Relaxed surfaces of KS12Zr14 (Cmmm)

Miller indices refer to the conventional cell with roughly a = 6.9 Å, b = 6.9 Å, c = 22.6 Å. A slab's termination, or an adsorbate's site, needn't be the most stable one. Unless it was free, the lattice is the bulk crystal's, which may come from another functional.

A (001) slab (2 K, 24 S and 28 Zr atoms), relaxed in r2SCAN:
54
Lattice="6.9363 0 0 0 6.9861 0 0 0 38.2479" pbc="T T F"
K 0 0 8.107
S 1.718 1.725 10.286
S 5.219 1.725 10.286
S 1.718 5.261 10.286
S 5.219 5.261 10.286
Zr 3.468 0 11.337
Zr 0 3.493 11.316
Zr 3.468 3.493 11.3
Zr 0 0 11.426
S 1.748 0 13.332
S 5.189 0 13.332
S 1.737 3.493 13.286
S 5.199 3.493 13.286
Zr 0 1.753 14.268
Zr 3.468 1.757 14.263
Zr 0 5.233 14.268
Zr 3.468 5.23 14.263
S 1.736 1.748 16.294
S 5.201 1.748 16.294
S 1.736 5.238 16.294
S 5.201 5.238 16.294
Zr 0 0 17.19
Zr 3.468 0 17.191
Zr 0 3.493 17.191
Zr 3.468 3.493 17.194
Zr 1.734 1.747 19.124
Zr 5.202 1.747 19.124
Zr 1.734 5.24 19.124
Zr 5.202 5.24 19.124
Zr 0 0 21.054
Zr 3.468 0 21.057
Zr 0 3.493 21.057
Zr 3.468 3.493 21.058
S 1.732 1.745 21.954
S 5.204 1.745 21.954
S 1.732 5.241 21.954
S 5.204 5.241 21.954
Zr 0 1.736 23.984
Zr 3.468 1.74 23.98
Zr 0 5.25 23.984
Zr 3.468 5.246 23.98
S 1.72 3.493 24.916
S 5.216 3.493 24.916
S 1.731 0 24.962
S 5.205 0 24.962
Zr 3.468 3.493 26.822
Zr 0 0 26.947
Zr 3.468 0 26.932
Zr 0 3.493 26.911
S 1.751 1.768 27.962
S 5.186 1.768 27.962
S 1.751 5.219 27.962
S 5.186 5.219 27.962
K 3.468 3.493 30.141

A (001) slab (1 K, 12 S and 14 Zr atoms), relaxed in r2SCAN with the first 14 atoms held:
27
Lattice="4.9224 0 0 -0.0352 4.9222 0 0 0 35.7487" pbc="T T F"
S 1.226 1.235 13.307
S 3.661 3.688 13.307
Zr 3.684 1.229 14.261
Zr 1.203 3.693 14.261
S 2.461 0 16.29
S -0.018 2.461 16.29
Zr 0 0 17.189
Zr 2.444 2.461 17.186
Zr 2.461 0 19.124
Zr -0.018 2.461 19.124
Zr 0 0 21.059
Zr 2.444 2.461 21.062
S 2.461 0 21.958
S -0.018 2.461 21.958
K 0 0 7.905
S 2.461 0 10.257
S -0.018 2.461 10.257
Zr 2.444 2.461 11.319
Zr 0 0 11.378
Zr 3.683 1.231 23.985
Zr 1.204 3.692 23.985
S 1.222 1.231 24.954
S 3.665 3.692 24.954
Zr 0 0 26.944
Zr 2.444 2.461 26.944
S 2.461 0 27.906
S -0.018 2.461 27.906
